Relaxed surfaces of K3GaV2O8 (P-3m1)

Miller indices refer to the conventional cell with roughly a = 5.6 Å, c = 7.3 Å. A slab's termination, or an adsorbate's site, needn't be the most stable one. Unless it was free, the lattice is the bulk crystal's, which may come from another functional.

A (11-20) slab (4 Ga, 12 K, 32 O and 8 V atoms), relaxed in r2SCAN+rVV10:
56
Lattice="7.301 0 0 0 9.6721 0 0 0 26.7516" pbc="T T F"
O 2.13 3.934 7.829
O 5.171 5.738 7.829
K 5.112 3.33 8.748
K 2.189 6.342 8.748
O 2.795 1.423 8.866
O 4.506 8.249 8.866
V 1.914 2.99 9.138
V 5.387 6.683 9.138
O 0.294 2.685 9.413
O 7.007 6.987 9.413
K 0 0 9.54
Ga 3.65 0 9.561
O 2.585 3.851 10.532
O 4.716 5.821 10.532
O 4.961 0.799 10.604
O 2.34 8.874 10.604
Ga 3.65 4.836 11.823
O 4.971 3.338 11.941
K 0 4.836 11.91
O 2.33 6.334 11.941
K 2.276 1.586 12.024
K 5.025 8.086 12.024
V 5.448 1.679 12.052
V 1.853 7.993 12.052
O 7.067 1.532 12.225
O 0.234 8.14 12.225
O 4.684 0.922 13.392
O 2.617 3.914 13.36
O 4.684 5.759 13.36
O 2.617 8.75 13.392
O 0.234 3.304 14.527
O 7.067 6.368 14.527
V 1.853 3.157 14.7
K 5.025 3.25 14.728
K 2.276 6.422 14.728
V 5.448 6.515 14.7
K 0 0 14.842
O 2.33 1.498 14.811
O 4.971 8.174 14.811
Ga 3.65 0 14.929
O 2.34 4.038 16.148
O 4.961 5.635 16.148
O 4.716 0.985 16.219
O 2.585 8.687 16.219
K 0 4.836 17.212
Ga 3.65 4.836 17.19
O 7.007 2.151 17.339
O 0.294 7.521 17.339
V 5.387 1.847 17.614
V 1.914 7.826 17.614
O 4.506 3.413 17.886
O 2.795 6.259 17.886
K 2.189 1.506 18.004
K 5.112 8.166 18.004
O 5.171 0.902 18.923
O 2.13 8.77 18.923

A (0001) slab (4 Ga, 12 K, 32 O and 8 V atoms), relaxed in r2SCAN+rVV10 with the first 26 atoms held:
56
Lattice="5.5842 0 0 0 9.6721 0 0 0 30.162" pbc="T T F"
O 0 1.599 12.602
O 1.408 4.037 12.602
O 4.177 4.037 12.602
O 2.792 6.435 12.602
O 1.384 8.873 12.602
O 4.2 8.873 12.602
K 2.792 1.612 12.775
K 0 6.448 12.775
V 0 3.224 13.2
V 2.792 8.06 13.2
O 0 3.224 14.845
O 2.792 8.06 14.845
K 0 0 15.081
K 2.792 4.836 15.081
O 2.792 1.612 15.317
O 0 6.448 15.317
V 2.792 1.612 16.962
V 0 6.448 16.962
K 0 3.224 17.387
K 2.792 8.06 17.387
O 1.384 0.799 17.56
O 4.2 0.799 17.56
O 2.792 3.237 17.56
O 1.408 5.635 17.56
O 4.177 5.635 17.56
O 0 8.073 17.56
O 2.792 1.379 8.021
K 0 9.554 8.009
O 0 6.718 8.056
V 2.792 1.56 9.659
V 0 6.482 9.679
K 0 3.278 9.969
K 2.792 7.985 10.044
O 2.792 3.193 10.233
O 1.373 0.771 10.264
O 4.211 0.771 10.264
O 1.399 5.64 10.262
O 4.185 5.64 10.262
O 0 8.08 10.344
Ga 2.792 4.825 11.386
Ga 0 0.004 11.478
Ga 2.792 4.832 18.684
Ga 0 0.011 18.776
O 2.792 6.428 19.818
O 0 1.643 19.929
O 1.419 4.065 19.898
O 4.165 4.065 19.898
O 1.393 8.868 19.9
O 4.191 8.868 19.9
K 0 6.523 20.118
K 2.792 1.558 20.193
V 0 3.276 20.503
V 2.792 8.027 20.483
O 0 3.457 22.141
O 2.792 7.791 22.106
K 2.792 4.954 22.153

A (01-12) slab (4 Ga, 12 K, 32 O and 8 V atoms), relaxed in r2SCAN+rVV10 with the first 24 atoms held:
56
Lattice="5.5842 0 0 0 12.1184 0 0 0 27.8083" pbc="T T F"
K 2.792 2.676 11.578
O 1.408 7.403 11.994
O 4.177 7.403 11.994
V 0 8.412 12.007
K 0 0 12.447
Ga 2.792 6.059 12.447
V 0 3.707 12.888
O 1.408 4.715 12.901
O 4.177 4.715 12.901
K 2.792 9.442 13.317
O 0 9.349 13.463
O 2.792 1.144 13.607
O 0 2.716 14.201
O 2.792 6.629 14.345
K 0 6.536 14.492
V 2.792 0.153 14.92
O 1.384 11.263 14.908
O 4.2 11.263 14.908
K 2.792 3.86 15.361
Ga 0 9.919 15.361
V 2.792 7.567 15.802
O 1.384 8.575 15.814
O 4.2 8.575 15.814
K 0 1.184 16.23
O 2.792 5.622 7.929
K 0 11.018 8.391
O 2.792 10.852 8.619
O 1.35 3.533 9.133
O 4.235 3.533 9.133
V 2.792 4.506 9.111
O 1.332 0.865 9.724
O 4.253 0.865 9.724
Ga 0 2.267 9.662
K 2.792 8.473 9.812
V 2.792 12.009 9.84
K 0 5.659 10.164
O 2.792 5.452 10.599
O 0 9.316 10.614
O 2.792 11.183 11.295
O 0 2.673 11.506
O 2.792 1.187 16.302
O 0 4.795 16.513
O 2.792 6.662 17.194
O 0 10.526 17.209
K 2.792 10.319 17.644
V 0 3.969 17.969
K 0 7.505 17.996
Ga 2.792 1.593 18.146
O 1.46 2.995 18.084
O 4.124 2.995 18.084
O 1.442 0.327 18.675
O 4.142 0.327 18.675
V 0 11.472 18.697
O 0 5.126 19.189
K 2.792 4.96 19.418
O 0 10.356 19.879

A (11-22) slab (5 Ga, 15 K, 40 O and 10 V atoms), relaxed in r2SCAN+rVV10 with the first 30 atoms held:
70
Lattice="9.1917 0 0 0 9.6721 0 0 0 28.5794" pbc="T T F"
Ga 8.699 0 12.072
K 4.103 4.836 12.072
O 4.291 8.06 12.216
O 6.913 4.037 12.478
O 6.927 8.873 12.46
O 0.438 8.073 12.784
K 0.575 3.224 12.889
V 0.912 6.448 13.147
V 5.597 8.06 13.215
K 5.935 1.612 13.473
O 6.072 6.435 13.578
O 8.788 0.799 13.883
O 8.774 5.635 13.902
O 2.219 6.448 14.146
K 2.407 0 14.29
Ga 7.002 4.836 14.29
O 2.594 3.224 14.433
O 5.231 4.037 14.678
O 5.217 8.873 14.696
O 7.933 3.237 15.001
K 8.07 8.06 15.106
V 8.408 1.612 15.364
V 3.901 3.224 15.433
K 4.238 6.448 15.691
O 4.376 1.599 15.796
O 7.078 0.799 16.119
O 7.092 5.635 16.101
O 0.523 1.612 16.364
Ga 5.306 0 16.507
K 0.71 4.836 16.507
O 9.065 8.762 7.615
K 0.313 1.384 8.69
O 7.051 7.421 8.867
V 8.656 7.818 8.886
O 0.615 6.382 9.124
O 3.067 0.792 9.626
K 5.683 0.167 9.962
Ga 0.887 4.843 10.034
O 5.825 3.112 10.116
O 1.986 3.378 10.147
O 8.433 4.018 10.112
O 8.83 8.845 10.321
K 2.264 8.138 10.498
V 2.568 1.797 10.851
V 7.189 3.165 10.991
K 7.461 6.414 11.238
O 7.705 1.557 11.347
O 1.25 0.973 11.661
O 1.369 5.595 11.697
O 3.791 2.006 11.955
O 1.022 7.666 16.625
O 3.445 4.077 16.883
O 3.564 8.7 16.918
O 6.3 8.116 17.232
K 6.544 3.258 17.342
V 6.816 6.507 17.588
V 2.245 7.875 17.729
K 2.549 1.534 18.082
O 5.175 0.828 18.258
O 2.827 6.294 18.432
Ga 3.926 4.829 18.545
O 5.572 5.654 18.468
O 8.18 6.56 18.464
K 8.322 9.505 18.617
O 1.746 8.88 18.953
O 4.198 3.29 19.455
V 5.349 1.854 19.693
O 6.954 2.251 19.712
K 4.5 8.288 19.89
O 4.939 0.91 20.965

A (0001) slab (6 Ga, 18 K, 48 O and 12 V atoms), relaxed in r2SCAN+rVV10 with the first 34 atoms held:
84
Lattice="5.5842 0 0 0 9.6721 0 0 0 37.4629" pbc="T T F"
O 0 3.224 14.845
O 2.792 8.06 14.845
K 0 0 15.081
K 2.792 4.836 15.081
O 2.792 1.612 15.317
O 0 6.448 15.317
V 2.792 1.612 16.962
V 0 6.448 16.962
K 0 3.224 17.387
K 2.792 8.06 17.387
O 1.384 0.799 17.56
O 4.2 0.799 17.56
O 2.792 3.237 17.56
O 1.408 5.635 17.56
O 4.177 5.635 17.56
O 0 8.073 17.56
Ga 0 0 18.731
Ga 2.792 4.836 18.731
O 0 1.599 19.903
O 1.408 4.037 19.903
O 4.177 4.037 19.903
O 2.792 6.435 19.903
O 1.384 8.873 19.903
O 4.2 8.873 19.903
K 2.792 1.612 20.076
K 0 6.448 20.076
V 0 3.224 20.501
V 2.792 8.06 20.501
O 0 3.224 22.146
O 2.792 8.06 22.146
K 0 0 22.382
K 2.792 4.836 22.382
O 2.792 1.612 22.618
O 0 6.448 22.618
O 2.792 1.358 8.031
K 0 9.569 8.022
O 0 6.786 8.062
V 2.792 1.553 9.668
V 0 6.496 9.677
K 0 3.28 9.97
K 2.792 7.987 10.035
O 2.792 3.191 10.223
O 1.4 5.638 10.231
O 4.185 5.638 10.231
O 1.373 0.767 10.278
O 4.211 0.767 10.278
O 0 8.07 10.397
Ga 2.792 4.836 11.363
Ga 0 0.014 11.502
O 2.792 6.47 12.549
O 0 1.63 12.595
O 1.408 4.053 12.578
O 4.176 4.053 12.578
O 1.387 8.914 12.648
O 4.197 8.914 12.648
K 2.792 1.642 12.782
K 0 6.458 12.777
V 0 3.251 13.192
V 2.792 8.075 13.204
V 2.792 1.585 24.27
V 0 6.433 24.259
K 0 3.194 24.681
K 2.792 8.05 24.686
O 1.405 5.594 24.815
O 4.179 5.594 24.815
O 1.384 0.783 24.885
O 4.2 0.783 24.885
O 2.792 3.206 24.868
O 0 8.038 24.914
Ga 2.792 4.822 25.961
Ga 0 0 26.1
O 2.792 6.438 27.066
O 0 1.645 27.24
O 1.419 4.069 27.185
O 4.165 4.069 27.185
O 1.393 8.87 27.232
O 4.192 8.87 27.232
K 0 6.521 27.428
K 2.792 1.556 27.493
V 0 3.283 27.795
V 2.792 8.012 27.786
O 0 3.478 29.432
K 2.792 4.939 29.441
O 2.792 7.722 29.401
